Relaxed surfaces of NbMo6S8 (P1)

Miller indices refer to the conventional cell with roughly a = 6.6 Å, b = 6.6 Å, c = 6.5 Å, alpha = 89.7°, beta = 93.1°, gamma = 95.8°. A slab's termination, or an adsorbate's site, needn't be the most stable one. Unless it was free, the lattice is the bulk crystal's, which may come from another functional.

A (100) slab with OH added as an adsorbate (HMo12Nb2OS16, net moment 0.5 μB), relaxed in RPBE with the first 20 atoms held:
32
Lattice="6.5177 0 0 -0.0787 6.7112 0 0 0 26.3034" pbc="T T F"
S 2.053 6.288 6.109
S 2.997 3.049 6.676
Mo 0.923 4.281 6.813
S 5.402 5.6 7.078
S 6.344 2.146 7.54
Mo 3.077 5.108 7.962
Mo 0.813 6.565 8.191
Mo 1.858 2.808 8.844
Mo 6.093 4.3 9.081
S 3.068 0.443 9.431
Nb 5.386 1.757 9.739
S 3.828 3.754 10.013
Mo 1.821 5.146 10.349
S 6.222 6.313 10.435
S 0.628 2.933 11
S 2.412 5.663 12.804
S 3.337 2.347 13.363
Mo 1.226 3.569 13.416
S 5.72 4.911 13.771
S 0.137 1.452 14.216
Mo 3.421 4.41 14.605
Mo 1.128 5.863 14.869
Mo 2.209 2.142 15.488
Mo 6.466 3.579 15.743
S 3.322 6.469 16.034
S 4.189 3.121 16.645
Nb 5.76 1.115 16.824
Mo 2.191 4.47 16.916
S 0.082 5.59 17.126
S 1.097 2.411 17.715
O 4.96 0.922 18.594
H 4.673 1.698 19.101

A (100) slab with OH added as an adsorbate (HMo12Nb2OS16, net moment 0.3 μB), relaxed in RPBE with the first 20 atoms held:
32
Lattice="6.5177 0 0 -0.0787 6.7112 0 0 0 26.3034" pbc="T T F"
S 2.053 6.288 6.109
S 2.997 3.049 6.676
Mo 0.923 4.281 6.813
S 5.402 5.6 7.078
S 6.344 2.146 7.54
Mo 3.077 5.108 7.962
Mo 0.813 6.565 8.191
Mo 1.858 2.808 8.844
Mo 6.093 4.3 9.081
S 3.068 0.443 9.431
Nb 5.386 1.757 9.739
S 3.828 3.754 10.013
Mo 1.821 5.146 10.349
S 6.222 6.313 10.435
S 0.628 2.933 11
S 2.412 5.663 12.804
S 3.337 2.347 13.363
Mo 1.226 3.569 13.416
S 5.72 4.911 13.771
S 0.137 1.452 14.216
Mo 3.408 4.398 14.637
Mo 1.116 5.872 14.873
Mo 2.155 2.119 15.515
Mo 6.415 3.597 15.747
S 3.316 6.46 16.087
Nb 5.741 1.071 16.4
S 4.145 3.007 16.691
Mo 2.152 4.473 17.023
S 0.029 5.614 17.123
S 0.874 2.248 17.69
O 2.699 4.74 18.906
H 2.008 5.079 19.501
